Relaxed crystal structures

Sc3C4 (P4/mmm), relaxed in r2SCAN:
{"group": "P4/mmm", "cell": {"a": 3.346, "c": 7.547}, "sites": [["Sc", "1a", 0, 0, 0], ["Sc", "2h", 0.5, 0.5, 0.2822], ["C", "1b", 0, 0, 0.5], ["C", "1c", 0.5, 0.5, 0], ["C", "2g", 0, 0, 0.3206]]}

Sc2MgC4 (P2/m), relaxed in r2SCAN:
{"group": "P2/m", "cell": {"a": 3.367, "b": 3.352, "c": 7.609, "beta": 96.32}, "sites": [["Mg", "1a", 0, 0, 0], ["Sc", "2n", 0.5627, 0.5, 0.2731], ["C", "1e", 0.5, 0.5, 0], ["C", "1c", 0, 0, 0.5], ["C", "2m", 0.0895, 0, 0.3344]]}

Sc3C4 (Immm), relaxed in r2SCAN:
{"group": "Immm", "cell": {"a": 10.022, "b": 3.341, "c": 25.245}, "sites": [["Sc", "2c", 0.5, 0.5, 0], ["Sc", "4f", 0.1809, 0.5, 0], ["Sc", "4i", 0, 0, 0.0866], ["Sc", "8m", 0.3325, 0, 0.0849], ["Sc", "4i", 0, 0, 0.2081], ["Sc", "8m", 0.3345, 0, 0.213], ["C", "4e", 0.3319, 0, 0], ["C", "4i", 0, 0, 0.405], ["C", "4i", 0, 0, 0.3511], ["C", "4i", 0, 0, 0.2973], ["C", "8m", 0.3338, 0, 0.4083], ["C", "8m", 0.3419, 0, 0.3537], ["C", "8m", 0.3323, 0, 0.2994]]}

Sc3C4 (P4/mnc), relaxed in r2SCAN:
{"group": "P4/mnc", "cell": {"a": 7.525, "c": 15.446}, "sites": [["Sc", "2a", 0, 0, 0], ["Sc", "4e", 0, 0, 0.349], ["Sc", "8h", 0.1839, 0.3941, 0], ["Sc", "16i", 0.1056, 0.7019, 0.1414], ["C", "4e", 0, 0, 0.1339], ["C", "4e", 0, 0, 0.2161], ["C", "8g", 0.3493, 0.8493, 0.25], ["C", "8h", 0.1105, 0.692, 0], ["C", "16i", 0.1072, 0.3127, 0.3335]]}

Ac3C4 (Cmmm), relaxed in r2SCAN:
{"group": "Cmmm", "cell": {"a": 13.798, "b": 4.8, "c": 4.293}, "sites": [["Ac", "2a", 0, 0, 0], ["Ac", "4h", 0.3457, 0, 0.5], ["C", "8p", 0.2082, 0.1513, 0]]}

Sc3C4 (P4/m), relaxed in r2SCAN:
{"group": "P4/m", "cell": {"a": 7.504, "c": 15.248}, "sites": [["Sc", "1a", 0, 0, 0], ["Sc", "1d", 0.5, 0.5, 0.5], ["Sc", "2g", 0, 0, 0.355], ["Sc", "2h", 0.5, 0.5, 0.1881], ["Sc", "4j", 0.2041, 0.4017, 0], ["Sc", "4k", 0.6834, 0.1023, 0.5], ["Sc", "8l", 0.1043, 0.7, 0.1424], ["Sc", "8l", 0.6012, 0.7854, 0.357], ["C", "2g", 0, 0, 0.1358], ["C", "2g", 0, 0, 0.2192], ["C", "2h", 0.5, 0.5, 0.3439], ["C", "2h", 0.5, 0.5, 0.0437], ["C", "8l", 0.3411, 0.8591, 0.2603], ["C", "4j", 0.1063, 0.6923, 0], ["C", "4k", 0.6067, 0.8026, 0.5], ["C", "8l", 0.0987, 0.3059, 0.3437], ["C", "8l", 0.6046, 0.1868, 0.1791]]}

Sc3C4 (P4/mcc), relaxed in r2SCAN:
{"group": "P4/mcc", "cell": {"a": 7.569, "c": 14.601}, "sites": [["Sc", "2b", 0, 0, 0], ["Sc", "8m", 0.1965, 0.4026, 0], ["Sc", "4h", 0.5, 0.5, 0.1453], ["Sc", "16n", 0.7108, 0.8982, 0.1471], ["C", "2d", 0.5, 0.5, 0], ["C", "8m", 0.6982, 0.896, 0], ["C", "4g", 0, 0, 0.1562], ["C", "2a", 0, 0, 0.25], ["C", "16n", 0.1946, 0.4082, 0.1719], ["C", "8l", 0.2118, 0.5, 0.25]]}

Sc3C4 (P4/n), relaxed in r2SCAN:
{"group": "P4/n", "origin": 2, "cell": {"a": 7.53, "c": 14.815}, "sites": [["Sc", "8g", 0.9546, 0.1502, 0.0706], ["Sc", "8g", 0.9604, 0.3518, 0.2762], ["Sc", "8g", 0.4492, 0.8485, 0.4261], ["Sc", "2c", 0.25, 0.25, 0.4244], ["Sc", "2c", 0.25, 0.25, 0.9362], ["Sc", "2c", 0.25, 0.25, 0.727], ["C", "8g", 0.4489, 0.6586, 0.0839], ["C", "8g", 0.4613, 0.7437, 0.164], ["C", "8g", 0.4394, 0.8446, 0.2376], ["C", "8g", 0.9491, 0.352, 0.4175], ["C", "2c", 0.25, 0.25, 0.0819], ["C", "2c", 0.25, 0.25, 0.1735], ["C", "2c", 0.25, 0.25, 0.2661], ["C", "2c", 0.25, 0.25, 0.5875]]}

Sc3C4 (P2/c), relaxed in r2SCAN:
{"group": "P2/c", "cell": {"a": 7.574, "b": 7.574, "c": 14.879, "beta": 101.67}, "sites": [["Sc", "2b", 0.5, 0.5, 0], ["Sc", "4g", 0.7005, 0.8969, 0], ["Sc", "4g", 0.9012, 0.2988, 0], ["Sc", "4g", 0.4578, 0.8006, 0.145], ["Sc", "4g", 0.6706, 0.1985, 0.1476], ["Sc", "4g", 0.0587, 0.0111, 0.1475], ["Sc", "4g", 0.2472, 0.4003, 0.1472], ["Sc", "4g", 0.8581, 0.5876, 0.1472], ["C", "2a", 0, 0, 0], ["C", "4g", 0.204, 0.4008, 0.0002], ["C", "4g", 0.4016, 0.8021, 0.001], ["C", "4g", 0.9616, 0.3001, 0.1551], ["C", "2e", 0, 0.2964, 0.25], ["C", "4g", 0.1638, 0.7079, 0.1728], ["C", "4g", 0.5609, 0.4947, 0.172], ["C", "4g", 0.773, 0.8916, 0.171], ["C", "4g", 0.376, 0.1058, 0.1722], ["C", "4g", 0.2103, 0.8002, 0.2506], ["C", "2f", 0.5, 0.5099, 0.25], ["C", "2f", 0.5, 0.089, 0.25]]}

Sc3C4 (I4/m), relaxed in r2SCAN:
{"group": "I4/m", "cell": {"a": 10.553, "c": 15.24}, "sites": [["Sc", "8h", 0.099, 0.1972, 0], ["Sc", "8h", 0.3931, 0.286, 0], ["Sc", "4c", 0, 0.5, 0], ["Sc", "4e", 0, 0, 0.1733], ["Sc", "4e", 0, 0, 0.3707], ["Sc", "16i", 0.2993, 0.0978, 0.142], ["Sc", "16i", 0.2012, 0.4, 0.1403], ["C", "4e", 0, 0, 0.0424], ["C", "8h", 0.2971, 0.0962, 0], ["C", "8h", 0.2033, 0.4004, 0], ["C", "16i", 0.1032, 0.2035, 0.1662], ["C", "16i", 0.0999, 0.1997, 0.255], ["C", "16i", 0.0992, 0.1992, 0.3444], ["C", "8g", 0, 0.5, 0.1609], ["C", "4d", 0, 0.5, 0.25]]}

Sc3C4 (I4/m), relaxed in PBEsol:
{"group": "I4/m", "cell": {"a": 10.454, "c": 15.104}, "sites": [["Sc", "8h", 0.0993, 0.1976, 0], ["Sc", "8h", 0.3933, 0.2863, 0], ["Sc", "4c", 0, 0.5, 0], ["Sc", "4e", 0, 0, 0.1747], ["Sc", "4e", 0, 0, 0.3728], ["Sc", "16i", 0.2996, 0.0979, 0.1427], ["Sc", "16i", 0.2011, 0.4, 0.1411], ["C", "4e", 0, 0, 0.0428], ["C", "8h", 0.2973, 0.0961, 0], ["C", "8h", 0.2038, 0.4006, 0], ["C", "16i", 0.1028, 0.203, 0.1642], ["C", "16i", 0.1003, 0.2004, 0.2542], ["C", "16i", 0.099, 0.1989, 0.3448], ["C", "8g", 0, 0.5, 0.1597], ["C", "4d", 0, 0.5, 0.25]]}
